Relaxed point defects in Hf3GeO8 (I-42m)

Each is one defect in a periodic cell, named by the atoms that it adds and removes. Nearby atoms may have rearranged, and its site needn't be the most stable one. Unless it was free, the lattice is the bulk crystal's, which may come from another functional.

One interstitial C atom (CGe5Hf15O40, charge -1, atomic moments summing to 0.6 μB), loosely relaxed in r2SCAN:
61
Lattice="7.4758 2.4919 -5.2211 -2.4919 7.4758 -5.2211 7.4758 2.4919 5.2211" pbc="T T T"
O 4.005 8.981 -8.737
Hf 4.976 7.455 -7.834
Hf 7.493 9.936 -7.801
O 3.48 6.466 -6.876
O 1.476 8.406 -6.861
O 6.456 8.448 -6.871
O 6.037 6.05 -6.175
O 3.879 8.852 -6.133
O 8.745 9.038 -6.139
Ge 4.993 4.959 -5.224
Hf 2.519 7.384 -5.187
Hf 7.465 7.504 -5.178
Ge 4.972 9.953 -5.238
Ge 9.932 9.97 -5.187
Hf 12.448 12.409 -5.193
O 9.492 7.081 -4.765
C 8.945 5.882 -4.415
O 6.062 3.872 -4.293
O -1.09 6.015 -4.265
O 3.903 6.01 -4.259
O 6.036 8.909 -4.257
O 8.884 11.08 -4.256
O 11.077 8.965 -4.243
O 8.456 3.416 -3.541
O 3.457 3.455 -3.547
O 1.512 6.402 -3.503
O 6.415 6.477 -3.542
O 3.49 8.409 -3.517
O 8.339 8.479 -3.405
Hf 7.486 4.981 -2.654
Hf 4.96 2.463 -2.584
Hf 2.463 4.907 -2.592
Hf 4.944 7.399 -2.561
Hf 9.952 7.504 -2.633
Hf 7.369 9.972 -2.569
O 0.941 3.966 -1.713
O 5.981 3.983 -1.692
O 10.912 4.04 -1.693
O 8.96 5.985 -1.686
O 3.909 5.917 -1.6
O 5.927 8.877 -1.629
O 1.45 1.203 -0.979
O 3.738 3.363 -0.965
O 8.555 3.562 -0.935
O 6.347 6.348 -0.925
O 11.366 6.378 -0.91
O 8.569 8.517 -0.864
O 3.518 8.563 -0.911
Ge 2.629 2.224 -0.084
Hf 4.93 4.912 0.005
Hf 9.95 4.977 -0.009
Ge 7.443 7.431 -0.009
O 6.382 3.542 0.932
O 8.522 6.341 0.914
O 3.647 1.227 0.971
O 4.051 3.981 1.724
O 8.954 4.005 1.661
O 5.948 5.943 1.654
Hf 5 2.456 2.631
Hf 7.428 4.973 2.586
O 6.496 3.459 3.565

One interstitial C atom (CGe5Hf15O40, charge +1, atomic moments summing to 0.7 μB), loosely relaxed in r2SCAN:
61
Lattice="7.4758 2.4919 -5.2211 -2.4919 7.4758 -5.2211 7.4758 2.4919 5.2211" pbc="T T T"
O 4.089 9.038 -8.789
Hf 4.959 7.483 -7.828
Hf 7.54 9.927 -7.837
O 3.477 6.494 -6.892
O 6.49 8.452 -6.926
O 1.388 8.552 -6.894
O 3.893 8.868 -6.183
O 6.037 6.081 -6.128
O 8.795 8.933 -6.145
Ge 4.99 4.951 -5.222
Hf 2.607 7.352 -5.172
Hf 7.392 7.523 -5.208
Ge 9.933 9.95 -5.21
O 6.056 3.862 -4.288
O -1.009 6.217 -4.3
O 1.311 8.669 -4.329
O 11.047 8.931 -4.256
O 6.117 8.993 -4.345
O 8.914 11.079 -4.285
O 3.908 5.999 -4.243
C 9.27 5.009 -4.141
O 8.599 6.132 -4.025
O 3.474 3.458 -3.579
O 8.609 3.862 -3.629
O 11.425 6.51 -3.561
O 3.569 8.484 -3.576
O 8.472 8.487 -3.558
O 1.555 6.408 -3.481
O 6.346 6.538 -3.503
Hf 5.026 2.519 -2.683
Hf 7.354 9.935 -2.696
Hf 2.475 4.874 -2.55
Hf 9.937 7.493 -2.556
Hf 4.861 7.424 -2.542
Hf 7.351 5.16 -2.416
O 5.932 4.008 -1.652
O 10.93 4.015 -1.71
O 5.938 8.877 -1.694
O 3.917 5.948 -1.576
O 0.994 3.927 -1.55
O 8.947 6.029 -1.541
O 1.392 1.206 -1.117
O 3.629 3.556 -1.003
O 8.496 3.592 -1.008
O 6.403 6.385 -0.853
O 11.358 6.408 -0.948
O 3.534 8.545 -0.945
O 8.588 8.557 -0.912
Ge 2.843 2.079 -0.38
Hf 4.937 9.929 -0.105
Ge 7.437 2.521 -0.042
Hf 9.963 4.98 -0.013
Hf 4.934 4.977 0.056
Ge 7.502 7.514 0.056
O 6.346 3.567 0.921
O 8.531 6.408 1.024
O 8.946 4.022 1.599
O 5.966 6.001 1.689
Hf 4.955 2.488 2.544
Hf 7.466 4.997 2.613
O 6.436 3.486 3.527

One interstitial C atom (CGe5Hf15O40, charge +3, atomic moments summing to 0.9 μB), loosely relaxed in r2SCAN:
61
Lattice="7.4758 2.4919 -5.2211 -2.4919 7.4758 -5.2211 7.4758 2.4919 5.2211" pbc="T T T"
Hf 7.454 10.036 -7.855
Hf 4.99 7.585 -7.785
O 6.593 8.453 -6.903
O 1.547 8.466 -6.83
O 5.982 6.026 -6.212
O 4.004 8.893 -6.247
O 9.021 8.472 -5.882
Hf 7.327 7.281 -5.27
Ge 4.937 4.938 -5.19
Hf 2.518 7.447 -5.225
Ge 5.044 9.941 -5.212
Ge 9.945 10.738 -5.205
C 9.561 8.784 -4.721
O 10.769 8.419 -4.377
O 6.034 3.828 -4.322
O -1.103 6.119 -4.271
O 3.923 6.103 -4.309
O 8.878 6.063 -4.259
O 6.151 8.866 -4.291
O 11.21 11.263 -3.753
O 3.563 8.484 -3.656
O 8.688 8.623 -3.661
O 3.456 3.602 -3.552
O 6.48 6.439 -3.585
O 8.405 3.459 -3.542
O 1.522 6.513 -3.444
Hf 4.903 2.538 -2.572
Hf 7.466 4.982 -2.6
Hf 4.999 7.452 -2.629
Hf 7.443 10.108 -2.559
Hf 2.459 4.984 -2.541
Hf 10.106 7.356 -2.471
O 0.942 3.891 -1.672
O 5.984 3.977 -1.688
O 8.99 5.896 -1.656
O 4.013 5.965 -1.679
O 6.091 8.929 -1.67
O 10.963 9.005 -1.724
O 11.239 3.772 -1.451
O 3.781 8.633 -1.063
O 6.398 6.376 -0.981
O 1.551 1.326 -0.887
O 3.586 3.531 -0.942
O 8.629 3.545 -0.933
O 11.309 6.391 -0.927
O 8.619 8.498 -0.942
Hf 0.108 0.083 -0.072
Hf 5.014 4.927 -0.078
Ge 7.401 7.536 -0.056
Ge 2.528 2.498 0.067
Hf 9.793 5.082 0.095
O 6.412 3.573 0.885
O 8.415 6.414 0.941
O 3.548 1.388 1.052
O 11.164 3.8 1.102
O 5.767 6.041 1.59
O 4.036 3.884 1.688
O 8.863 4.039 1.712
Hf 5.096 2.449 2.548
Hf 7.313 5.074 2.505
O 6.524 3.52 3.515

One interstitial Fe atom (FeGe5Hf15O40, charge +2), loosely relaxed in r2SCAN:
61
Lattice="7.4758 2.4919 -5.2211 -2.4919 7.4758 -5.2211 7.4758 2.4919 5.2211" pbc="T T T"
O 3.891 8.9 -8.679
Hf 5.12 7.493 -7.761
Hf 7.467 9.981 -7.843
O 1.528 8.443 -7.009
O 6.521 8.496 -6.807
O 8.845 8.812 -6.242
O 6.032 6.112 -6.134
O 3.921 8.856 -6.108
Ge 9.968 9.963 -5.559
Hf 7.46 2.498 -5.192
Ge 4.977 4.967 -5.231
Hf 2.49 7.47 -5.189
Hf 7.487 7.458 -5.192
Ge 4.998 9.945 -5.186
O 11.018 8.942 -4.456
O 8.93 11.001 -4.457
O 3.903 6.076 -4.329
O 6.017 3.885 -4.241
O -1.122 6.046 -4.208
O 8.931 6.075 -4.238
O 6.099 8.892 -4.209
O 3.462 3.479 -3.582
O 1.494 6.496 -3.556
O 3.485 8.447 -3.559
O 8.416 3.467 -3.54
O 6.535 6.496 -3.535
O 8.571 8.544 -3.463
Fe 9.968 9.967 -3.168
Hf 4.961 2.649 -2.56
Hf 2.421 4.962 -2.636
Hf 7.471 4.977 -2.576
Hf 9.976 7.309 -2.553
Hf 4.981 7.449 -2.623
Hf 7.333 9.934 -2.535
O 10.923 8.99 -1.788
O 10.993 3.983 -1.71
O 3.942 5.98 -1.704
O 0.988 3.934 -1.615
O 5.994 4.036 -1.595
O 8.946 5.92 -1.592
O 5.928 8.935 -1.586
O 3.598 3.538 -0.961
O 11.339 6.421 -0.958
O 3.603 8.629 -1.029
O 1.435 1.356 -0.912
O 8.57 3.541 -0.914
O 6.366 6.413 -0.911
O 8.526 8.572 -0.889
Ge 2.491 2.499 -0.007
Hf 9.972 4.942 0.013
Hf 4.974 5.013 0.015
Ge 7.45 7.482 0.036
O 3.573 1.393 0.888
O 6.411 3.558 0.978
O 8.533 6.394 0.976
O 4.007 3.995 1.645
O 9 3.996 1.683
O 5.953 5.958 1.682
Hf 5.048 2.502 2.584
Hf 7.475 4.977 2.595
O 6.478 3.535 3.608

One interstitial Fe atom (FeGe5Hf15O40, charge +4, atomic moments summing to 1.9 μB), loosely relaxed in r2SCAN:
61
Lattice="7.4758 2.4919 -5.2211 -2.4919 7.4758 -5.2211 7.4758 2.4919 5.2211" pbc="T T T"
O 3.91 8.979 -8.842
Hf 4.935 7.571 -7.773
Hf 7.519 9.96 -7.842
O 3.442 6.483 -6.86
O 1.496 8.369 -6.895
O 6.515 8.466 -6.912
O 6.06 6.072 -6.15
O 3.934 8.89 -6.212
O 8.89 8.855 -6.098
Hf 7.497 7.473 -5.298
Ge 4.979 4.977 -5.235
Hf 2.46 7.453 -5.225
Ge 10 9.94 -5.214
O 8.898 6.054 -4.369
O 6.165 8.956 -4.375
O 6.195 3.997 -4.337
O 3.983 6.1 -4.256
O 11.05 8.833 -4.256
O 8.829 10.974 -4.309
O -1.184 6.13 -4.198
O 3.612 3.478 -3.655
O 8.556 3.451 -3.69
O 3.46 8.493 -3.671
O 1.528 6.44 -3.531
O 6.6 6.599 -3.335
O 8.45 8.4 -3.329
Hf 7.513 4.758 -2.709
Hf 4.752 7.425 -2.663
Hf 10.219 7.457 -2.713
Hf 7.427 10.151 -2.748
Hf 4.953 2.438 -2.566
Hf 2.514 4.869 -2.621
Fe 7.513 7.492 -1.976
O 8.865 6.122 -1.82
O 6.099 8.808 -1.822
O 0.971 3.969 -1.701
O 5.963 3.986 -1.708
O 10.958 4.037 -1.693
O 3.999 5.911 -1.645
O 1.417 1.346 -1.06
O 8.546 3.63 -1.071
O 3.57 3.496 -1.014
O 11.368 6.443 -1.022
O 3.61 8.467 -1.008
O 6.478 6.429 -0.824
O 8.358 8.389 -0.707
Ge 2.47 2.432 -0.052
Ge 7.52 2.517 -0.063
Hf 5.009 4.915 -0.069
Hf 10.022 4.987 -0.043
Hf 4.96 9.956 -0.021
Ge 7.316 7.296 0.55
O 3.567 1.379 0.9
O 6.463 3.61 0.89
O 8.736 6.386 0.988
O 8.942 4.07 1.545
O 4.116 3.956 1.551
O 6.123 6.126 1.623
Hf 4.994 2.456 2.552
Hf 7.464 4.926 2.643
O 6.499 3.392 3.532

One interstitial Fe atom (FeGe5Hf15O40), loosely relaxed in r2SCAN:
61
Lattice="7.4758 2.4919 -5.2211 -2.4919 7.4758 -5.2211 7.4758 2.4919 5.2211" pbc="T T T"
O 3.833 8.824 -8.844
Hf 4.979 7.339 -7.826
Hf 7.486 9.959 -7.801
O 1.48 8.426 -6.903
O 6.261 8.541 -6.904
O 3.454 6.495 -6.79
O 8.55 8.786 -6.407
O 5.972 6.092 -6.14
O 3.785 8.971 -6.146
Hf 7.387 7.455 -5.314
Ge 5.011 9.936 -5.276
Hf 2.466 7.498 -5.229
Fe 9.943 8.401 -5.22
Ge 4.953 4.989 -5.147
Ge 10.204 10.45 -4.937
O 6.053 3.877 -4.272
O 8.856 6.036 -4.312
O -1.12 6.07 -4.32
O 6.104 8.896 -4.313
O 3.921 6.086 -4.176
O 11.356 8.707 -4.028
O 1.441 6.49 -3.678
O 8.629 8.488 -3.714
O 8.423 3.456 -3.537
O 3.443 3.586 -3.493
O 6.477 6.508 -3.523
O 3.482 8.424 -3.54
Hf 7.508 9.912 -2.686
Hf 2.361 5.047 -2.643
Hf 7.481 4.989 -2.62
Hf 10.045 7.452 -2.567
Hf 4.889 2.549 -2.539
Hf 4.951 7.419 -2.543
O 0.976 3.904 -1.674
O 5.956 4.05 -1.68
O 8.978 5.972 -1.697
O 5.99 8.991 -1.74
O 10.987 3.994 -1.631
O 3.813 5.991 -1.491
O 8.508 8.537 -1.041
O 3.69 8.736 -0.99
O 1.446 1.384 -0.936
O 3.649 3.483 -0.881
O 8.533 3.628 -0.939
O 6.334 6.415 -0.933
O 11.337 6.445 -0.891
Hf 0.091 0.074 -0.034
Ge 2.501 2.468 0.034
Hf 9.934 5.041 0.001
Ge 7.448 7.497 -0.032
Hf 5.071 4.901 0.094
O 8.577 6.444 0.884
O 3.528 1.351 0.966
O 6.447 3.519 0.965
O 11.324 3.827 1.006
O 9.011 3.978 1.649
O 4.011 3.864 1.709
O 6.149 5.963 1.68
Hf 7.542 4.903 2.601
Hf 5.044 2.438 2.651
O 6.478 3.551 3.589

One interstitial Fe atom (FeGe5Hf15O40, charge -2, atomic moments summing to 1.8 μB), loosely relaxed in r2SCAN:
61
Lattice="7.4758 2.4919 -5.2211 -2.4919 7.4758 -5.2211 7.4758 2.4919 5.2211" pbc="T T T"
O 3.93 8.923 -8.819
Hf 4.903 7.381 -7.874
Hf 7.469 9.885 -7.829
O 1.516 8.397 -6.917
O 6.2 8.55 -6.879
O 3.449 6.486 -6.805
O 8.475 8.74 -6.414
O 6.011 6.055 -6.187
O 3.758 8.966 -6.131
Ge 9.845 10.483 -5.352
Hf 7.417 7.424 -5.267
Ge 4.988 9.948 -5.286
Ge 4.972 4.997 -5.171
Hf 2.472 7.478 -5.213
Fe 9.902 8.355 -5.218
O 6.08 3.905 -4.286
O 8.775 5.913 -4.265
O -1.037 6.105 -4.28
O 3.964 6.158 -4.269
O 6.024 8.888 -4.277
O 11.314 8.716 -4.031
O 1.524 6.485 -3.608
O 8.435 8.474 -3.585
O 8.413 3.426 -3.469
O 3.488 3.665 -3.504
O 6.468 6.48 -3.531
O 3.453 8.44 -3.539
Hf 10.008 7.508 -2.669
Hf 4.944 2.512 -2.583
Hf 7.503 4.998 -2.594
Hf 4.986 7.476 -2.609
Hf 7.47 9.969 -2.61
Hf 2.412 5.041 -2.501
O 5.993 4.012 -1.683
O 9.039 5.967 -1.688
O 6.029 8.958 -1.664
O 1 3.839 -1.633
O 11.106 3.877 -1.556
O 4.01 5.994 -1.626
O 8.553 8.539 -0.964
O 3.72 8.795 -1.022
O 1.483 1.325 -0.897
O 3.683 3.392 -0.923
O 8.566 3.644 -0.885
O 6.408 6.398 -0.948
O 11.405 6.396 -0.912
Hf 0.064 0.051 0.021
Ge 2.504 2.466 0.048
Hf 4.971 4.931 0.043
Ge 7.462 7.491 -0.021
Hf 9.926 5.115 0.054
O 8.567 6.441 0.926
O 3.5 1.317 0.989
O 6.407 3.521 0.962
O 11.325 3.933 1.035
O 6.122 6.013 1.632
O 3.965 3.823 1.674
O 8.989 4.015 1.677
Hf 5.081 2.494 2.63
Hf 7.488 4.967 2.585
O 6.52 3.565 3.572

One interstitial Fe atom (FeGe5Hf15O40, charge -4, atomic moments summing to 3.8 μB), loosely relaxed in r2SCAN:
61
Lattice="7.4758 2.4919 -5.2211 -2.4919 7.4758 -5.2211 7.4758 2.4919 5.2211" pbc="T T T"
Hf 4.985 9.966 -10.316
O 4.027 8.97 -8.683
Hf 5.107 7.304 -8.012
Hf 7.449 9.955 -7.718
O 1.53 8.423 -6.925
O 6.279 8.498 -6.867
O 5.91 6.042 -6.317
O 8.534 9.021 -6.116
O 3.778 8.945 -6.039
Ge 4.987 5.012 -5.164
Hf 2.414 7.539 -5.242
Hf 7.282 7.551 -5.216
Ge 4.986 9.964 -5.224
Ge 10.048 9.846 -4.903
O 7.845 5.688 -4.657
O 3.569 5.921 -4.568
O 5.982 3.828 -4.233
O -0.997 6.115 -4.241
O 5.997 8.943 -4.181
O 8.751 11.044 -4.231
O 5.842 6.371 -3.63
O 1.427 6.549 -3.564
O 3.542 3.435 -3.546
O 8.431 3.479 -3.455
O 3.483 8.379 -3.456
O 8.119 8.207 -3.39
Hf 2.48 4.995 -2.953
Hf 7.359 5.146 -2.794
Hf 9.965 7.482 -2.74
Hf 7.457 9.979 -2.555
Hf 5.015 2.515 -2.503
Hf 4.859 7.543 -2.338
O 9.022 5.907 -1.939
O 10.914 9.053 -1.945
O 10.928 4.047 -1.701
O 1.122 4.088 -1.728
O 3.85 5.881 -1.73
O 6.179 3.968 -1.64
O 5.926 9.016 -1.541
O 6.545 6.424 -1.106
O 3.932 3.435 -0.882
O 11.467 6.309 -0.906
O 3.445 8.598 -0.855
O 8.488 8.648 -0.937
O 1.548 1.363 -0.85
O 8.681 3.519 -0.812
Fe 2.495 4.99 -0.288
Hf 5.192 4.907 0.022
Hf 10.053 4.937 -0.02
Ge 7.484 7.475 0.011
Ge 2.431 2.621 0.306
O 4.6 6.77 0.558
O 8.852 6.535 0.665
O 3.711 1.429 0.994
O 6.455 3.494 1.045
O 6.566 6.033 1.602
O 8.975 4.079 1.764
O 4.324 4.243 1.834
Hf 5.005 2.488 2.675
Hf 7.599 4.915 2.886
O 6.544 3.437 3.682

One interstitial Fe atom (FeGe5Hf15O40, charge -3, atomic moments summing to 1.1 μB), loosely relaxed in r2SCAN:
61
Lattice="7.4758 2.4919 -5.2211 -2.4919 7.4758 -5.2211 7.4758 2.4919 5.2211" pbc="T T T"
O 3.839 8.754 -8.826
Hf 5.037 7.334 -7.851
Hf 7.466 10.06 -7.753
O 1.553 8.364 -6.974
O 6.281 8.568 -6.916
O 3.441 6.573 -6.831
O 8.576 8.776 -6.375
O 5.891 6.102 -6.184
O 3.84 8.933 -6.128
Hf 7.392 7.429 -5.315
Ge 5.056 9.942 -5.312
Hf 2.382 7.583 -5.235
Fe 9.955 8.163 -5.158
Ge 4.943 5.072 -5.058
Ge 10.215 10.349 -4.917
O 8.116 5.593 -4.53
O -1.173 6.04 -4.351
O 5.944 3.802 -4.262
O 3.686 6.069 -4.256
O 6.094 8.896 -4.298
O 11.442 8.691 -4.066
O 1.356 6.593 -3.656
O 6.132 6.397 -3.6
O 8.444 8.325 -3.555
O 3.442 8.442 -3.538
O 8.318 3.341 -3.436
O 3.392 3.572 -3.354
Hf 2.322 5.133 -2.651
Hf 7.451 5.07 -2.699
Hf 4.955 2.557 -2.551
Hf 10.117 7.519 -2.564
Hf 7.501 9.952 -2.639
Hf 4.903 7.488 -2.516
O 9.072 5.936 -1.87
O 0.851 3.964 -1.829
O 6.123 3.997 -1.679
O 5.999 9.002 -1.713
O 11.041 4.002 -1.552
O 3.948 5.934 -1.609
O 1.553 1.412 -0.972
O 6.434 6.418 -1.021
O 8.517 8.581 -0.982
O 3.717 8.718 -0.952
O 8.66 3.614 -0.9
O 4.128 3.197 -0.802
O 11.331 6.487 -0.817
Hf 0.142 0.166 -0.033
Hf 5.11 4.855 0.039
Hf 9.992 5.069 0.023
Ge 7.445 7.509 -0.028
Ge 2.48 2.957 0.089
O 8.666 6.503 0.795
O 3.407 1.528 1.049
O 6.539 3.52 0.966
O 11.355 3.847 0.995
O 9.038 3.999 1.629
O 6.245 5.99 1.61
O 4.229 3.976 1.86
Hf 7.548 4.859 2.588
Hf 5.038 2.435 2.699
O 6.498 3.546 3.623

One interstitial Fe atom (FeGe5Hf15O40, charge -1, atomic moments summing to 1 μB), loosely relaxed in r2SCAN:
61
Lattice="7.4758 2.4919 -5.2211 -2.4919 7.4758 -5.2211 7.4758 2.4919 5.2211" pbc="T T T"
O 3.838 8.823 -8.86
Hf 4.974 7.345 -7.841
Hf 7.489 9.952 -7.79
O 1.482 8.433 -6.905
O 6.245 8.551 -6.889
O 3.444 6.51 -6.813
O 8.541 8.802 -6.385
O 5.986 6.087 -6.167
O 3.776 8.967 -6.149
Hf 7.398 7.479 -5.291
Ge 4.991 9.947 -5.282
Ge 4.965 4.998 -5.162
Hf 2.463 7.494 -5.225
Fe 9.945 8.3 -5.212
Ge 10.161 10.397 -4.979
O 6.055 3.879 -4.285
O 8.84 6.017 -4.308
O -1.109 6.066 -4.299
O 6.049 8.894 -4.292
O 3.913 6.114 -4.242
O 11.368 8.701 -4.032
O 1.464 6.5 -3.641
O 8.478 8.446 -3.591
O 8.413 3.443 -3.517
O 3.46 3.606 -3.502
O 6.452 6.473 -3.55
O 3.458 8.431 -3.536
Hf 4.902 2.537 -2.562
Hf 7.487 4.997 -2.615
Hf 2.399 5.063 -2.6
Hf 4.967 7.445 -2.586
Hf 10.023 7.479 -2.601
Hf 7.482 9.932 -2.642
O 0.987 3.908 -1.662
O 5.984 4.018 -1.687
O 8.993 5.978 -1.696
O 5.997 8.979 -1.694
O 10.988 3.995 -1.629
O 3.962 5.968 -1.606
O 8.527 8.557 -0.976
O 3.676 8.748 -0.992
O 1.447 1.376 -0.926
O 3.643 3.48 -0.897
O 8.539 3.635 -0.919
O 6.387 6.406 -0.947
O 11.364 6.438 -0.909
Hf 0.074 0.062 -0.017
Ge 2.502 2.47 0.036
Hf 9.945 5.054 0.005
Ge 7.458 7.492 -0.014
Hf 5.058 4.921 0.062
O 8.588 6.442 0.901
O 3.51 1.337 0.964
O 6.427 3.519 0.963
O 11.333 3.851 1.004
O 3.99 3.852 1.688
O 9.003 3.99 1.653
O 6.158 5.976 1.663
Hf 7.54 4.931 2.603
Hf 5.04 2.46 2.653
O 6.497 3.553 3.58

One interstitial Fe atom (FeGe5Hf15O40, charge +1, atomic moments summing to 2.9 μB), loosely relaxed in r2SCAN:
61
Lattice="7.4758 2.4919 -5.2211 -2.4919 7.4758 -5.2211 7.4758 2.4919 5.2211" pbc="T T T"
O 3.948 8.948 -8.745
Hf 5.118 7.473 -7.809
Hf 7.468 9.999 -7.839
O 1.426 8.538 -6.901
O 6.522 8.49 -6.836
O 8.881 8.861 -6.194
O 6.078 6.079 -6.148
O 3.911 8.836 -6.135
Ge 4.963 4.987 -5.251
Ge 9.964 9.962 -5.337
Hf 7.445 2.483 -5.197
Hf 2.491 7.47 -5.185
Hf 7.502 7.473 -5.195
Ge 4.985 9.945 -5.222
O 11.09 8.831 -4.402
O 8.837 11.092 -4.401
O 6.009 3.898 -4.268
O 3.916 6.085 -4.302
O 8.939 6.059 -4.266
O -1.109 6.035 -4.241
O 6.087 8.904 -4.245
O 3.441 3.522 -3.582
O 8.423 3.466 -3.554
O 6.526 6.495 -3.55
O 3.485 8.438 -3.55
O 1.496 6.506 -3.549
O 8.509 8.488 -3.523
Fe 9.969 9.966 -2.966
Hf 4.934 2.631 -2.615
Hf 2.444 4.996 -2.614
Hf 7.473 4.978 -2.601
Hf 10.01 7.326 -2.615
Hf 4.984 7.433 -2.617
Hf 7.335 9.96 -2.588
O 10.947 4.013 -1.709
O 3.995 5.946 -1.706
O 11.026 8.894 -1.679
O 0.993 3.975 -1.631
O 6.002 3.999 -1.637
O 8.941 5.96 -1.635
O 5.929 8.946 -1.618
O 3.593 3.562 -0.958
O 11.348 6.396 -0.956
O 3.566 8.574 -0.975
O 1.388 1.389 -0.926
O 8.556 3.557 -0.933
O 6.382 6.402 -0.932
O 8.537 8.598 -0.915
Ge 2.506 2.478 -0.029
Hf 5.008 4.975 0.005
Hf 9.939 4.983 0.004
Ge 7.465 7.488 -0.002
O 3.557 1.381 0.917
O 6.402 3.536 0.954
O 8.542 6.42 0.952
O 4.032 3.947 1.641
O 8.957 4.018 1.675
O 5.99 5.942 1.674
Hf 5.027 2.468 2.606
Hf 7.473 4.978 2.635
O 6.474 3.494 3.592

One interstitial Fe atom (FeGe5Hf15O40, charge +3, atomic moments summing to 1 μB), loosely relaxed in r2SCAN:
61
Lattice="7.4758 2.4919 -5.2211 -2.4919 7.4758 -5.2211 7.4758 2.4919 5.2211" pbc="T T T"
O 3.926 8.978 -8.843
Hf 4.959 7.563 -7.791
Hf 7.505 9.967 -7.836
O 3.46 6.492 -6.873
O 1.503 8.396 -6.897
O 6.517 8.468 -6.896
O 6.062 6.064 -6.16
O 3.928 8.886 -6.219
O 8.887 8.861 -6.096
Hf 7.495 7.47 -5.276
Ge 4.984 4.975 -5.235
Hf 2.426 7.417 -5.234
Ge 9.997 9.944 -5.212
O 8.908 6.054 -4.358
O 6.131 8.932 -4.362
O 6.175 3.965 -4.341
O 3.955 6.079 -4.266
O 11.057 8.842 -4.26
O 8.839 10.987 -4.305
O -1.174 6.127 -4.19
O 8.535 3.456 -3.675
O 3.451 8.477 -3.662
O 3.593 3.469 -3.639
O 1.525 6.444 -3.495
O 6.549 6.545 -3.417
O 8.462 8.415 -3.39
Hf 7.501 4.796 -2.704
Hf 4.786 7.423 -2.678
Hf 10.184 7.466 -2.692
Hf 7.444 10.113 -2.713
Hf 4.97 2.447 -2.578
Hf 2.514 4.873 -2.611
Fe 7.495 7.471 -2.051
O 8.872 6.105 -1.799
O 6.084 8.813 -1.8
O 0.977 3.967 -1.68
O 5.965 3.989 -1.709
O 10.956 4.037 -1.69
O 3.999 5.92 -1.653
O 8.544 3.616 -1.055
O 1.427 1.353 -1.045
O 3.579 3.513 -1
O 11.368 6.439 -1.009
O 3.599 8.478 -1.005
O 6.468 6.418 -0.813
O 8.41 8.433 -0.692
Ge 7.508 2.502 -0.061
Hf 5.028 4.948 -0.059
Ge 2.48 2.444 -0.048
Hf 10.007 4.99 -0.043
Hf 4.976 9.947 -0.038
Ge 7.372 7.354 0.459
O 3.566 1.383 0.905
O 6.455 3.605 0.885
O 8.709 6.362 1.014
O 4.113 3.978 1.576
O 8.961 4.042 1.563
O 6.125 6.125 1.628
Hf 4.996 2.457 2.554
Hf 7.475 4.942 2.622
O 6.509 3.401 3.517
